Relaxed structures: Fd-3m C(110) on Fm-3m SrF2(111)

8 cells of C(110) on 5 of SrF2(111), with [001] along [1-21]; the film is strained by +1.4% and −0.7% in the plane and +0.2% along its normal. The learned potential PET-MAD placed the film on the substrate, for up to three pairs of terminations. DFT then relaxed up to 6 Å on each side of the interface, with the rest of the substrate held and the rest of the film rigid, and the same atoms of each slab alone.

The strained slab of Fd-3m C(110) alone (C176H16), relaxed in r2SCAN+rVV10:
192
Lattice="0 7.0715 0 -10.2068 -3.5358 0 0 0 26.88" pbc="T T F"
C -10.008 -1.255 6.803
C -7.456 -1.26 6.799
C -4.907 -1.258 6.799
C -8.73 -0.584 6.802
C -6.181 -0.584 6.796
C -3.63 -0.586 6.795
C -10.008 2.281 6.805
C -7.456 2.276 6.8
C -4.902 2.272 6.801
C -2.353 2.272 6.797
C -6.178 2.947 6.798
C -3.626 2.949 6.795
C -8.73 2.951 6.802
C -1.079 2.951 6.8
C -2.357 5.808 6.795
C -1.081 6.482 6.801
C -10.01 -2.281 7.862
C -7.456 -2.283 7.86
C -8.731 0.437 7.864
C -6.178 0.435 7.858
C -3.626 0.433 7.858
C -1.077 0.436 7.86
C -4.901 1.248 7.862
C -10.006 1.254 7.863
C -7.454 1.25 7.857
C -2.353 1.251 7.857
C -8.734 3.974 7.861
C -6.179 3.971 7.856
C -3.628 3.971 7.853
C -1.075 3.974 7.859
C -4.904 4.788 7.858
C -2.353 4.787 7.855
C -3.633 3.053 9.15
C -10.007 -1.358 9.156
C -7.453 -1.361 9.155
C -4.904 -1.363 9.153
C -8.728 -0.485 9.156
C -6.177 -0.484 9.154
C -3.629 -0.486 9.154
C -10.005 2.177 9.157
C -7.454 2.173 9.153
C -4.907 2.175 9.154
C -2.356 2.176 9.152
C -8.728 3.052 9.154
C -6.181 3.054 9.154
C -1.078 3.051 9.152
C -2.351 5.709 9.152
C -1.076 6.587 9.154
C -10.009 -2.249 10.406
C -7.457 -2.249 10.406
C -8.733 0.402 10.406
C -6.181 0.402 10.406
C -3.63 0.402 10.406
C -1.078 0.402 10.406
C -10.009 1.286 10.406
C -7.457 1.286 10.406
C -4.905 1.286 10.406
C -2.354 1.286 10.406
C -8.733 3.938 10.406
C -6.181 3.938 10.406
C -3.63 3.938 10.406
C -1.078 3.938 10.406
C -4.905 4.822 10.406
C -2.354 4.822 10.406
C -10.009 -1.366 11.667
C -7.457 -1.366 11.667
C -4.905 -1.366 11.667
C -8.733 -0.482 11.667
C -6.181 -0.482 11.667
C -3.63 -0.482 11.667
C -10.009 2.17 11.667
C -7.457 2.17 11.667
C -4.905 2.17 11.667
C -2.354 2.17 11.667
C -8.733 3.054 11.667
C -6.181 3.054 11.667
C -3.63 3.054 11.667
C -1.078 3.054 11.667
C -2.354 5.706 11.667
C -1.078 6.59 11.667
C -10.009 -2.249 12.927
C -7.457 -2.249 12.927
C -8.733 0.402 12.927
C -6.181 0.402 12.927
C -3.63 0.402 12.927
C -1.078 0.402 12.927
C -10.009 1.286 12.927
C -7.457 1.286 12.927
C -4.905 1.286 12.927
C -2.354 1.286 12.927
C -8.733 3.938 12.927
C -6.181 3.938 12.927
C -3.63 3.938 12.927
C -1.078 3.938 12.927
C -4.905 4.822 12.927
C -2.354 4.822 12.927
C -10.009 -1.366 14.187
C -7.457 -1.366 14.187
C -4.905 -1.366 14.187
C -8.733 -0.482 14.187
C -6.181 -0.482 14.187
C -3.63 -0.482 14.187
C -10.009 2.17 14.187
C -7.457 2.17 14.187
C -4.905 2.17 14.187
C -2.354 2.17 14.187
C -8.733 3.054 14.187
C -6.181 3.054 14.187
C -3.63 3.054 14.187
C -1.078 3.054 14.187
C -2.354 5.706 14.187
C -1.078 6.59 14.187
C -10.009 -2.249 15.447
C -7.457 -2.249 15.447
C -8.733 0.402 15.447
C -6.181 0.402 15.447
C -3.63 0.402 15.447
C -1.078 0.402 15.447
C -10.009 1.286 15.447
C -7.457 1.286 15.447
C -4.905 1.286 15.447
C -2.354 1.286 15.447
C -8.733 3.938 15.447
C -6.181 3.938 15.447
C -3.63 3.938 15.447
C -1.078 3.938 15.447
C -4.905 4.822 15.447
C -2.354 4.822 15.447
C -10.009 -1.367 16.702
C -7.457 -1.367 16.702
C -4.905 -1.367 16.702
C -8.733 -0.482 16.702
C -6.181 -0.482 16.702
C -3.63 -0.482 16.702
C -10.009 2.169 16.702
C -7.457 2.169 16.702
C -4.905 2.169 16.702
C -2.354 2.169 16.702
C -8.733 3.054 16.702
C -6.181 3.054 16.702
C -3.63 3.054 16.702
C -1.078 3.054 16.702
C -2.354 5.705 16.702
C -1.078 6.589 16.702
C -10.009 -2.253 17.959
C -7.457 -2.253 17.959
C -8.733 0.405 17.959
C -6.181 0.405 17.959
C -3.63 0.405 17.959
C -1.078 0.405 17.959
C -10.009 1.283 17.959
C -7.457 1.283 17.959
C -4.905 1.283 17.959
C -2.354 1.283 17.959
C -8.733 3.941 17.959
C -6.181 3.941 17.959
C -3.63 3.941 17.959
C -1.078 3.941 17.959
C -4.905 4.819 17.959
C -2.354 4.819 17.959
C -10.008 -1.347 19.189
C -7.456 -1.347 19.189
C -4.905 -1.347 19.189
C -8.733 -0.5 19.188
C -6.181 -0.5 19.188
C -3.629 -0.5 19.188
C -10.008 2.189 19.189
C -7.456 2.188 19.189
C -4.905 2.188 19.189
C -2.353 2.188 19.189
C -8.733 3.036 19.188
C -6.181 3.035 19.188
C -3.629 3.035 19.188
C -1.078 3.035 19.188
C -2.353 5.724 19.189
C -1.078 6.571 19.188
H -10.007 -1.951 20.098
H -7.455 -1.951 20.098
H -8.733 0.103 20.097
H -6.181 0.103 20.097
H -3.629 0.103 20.097
H -1.078 0.103 20.097
H -10.007 1.585 20.098
H -7.455 1.585 20.098
H -4.903 1.585 20.098
H -2.352 1.585 20.098
H -8.733 3.639 20.097
H -6.181 3.639 20.097
H -3.629 3.639 20.097
H -1.078 3.639 20.097
H -4.903 5.121 20.098
H -2.352 5.121 20.098
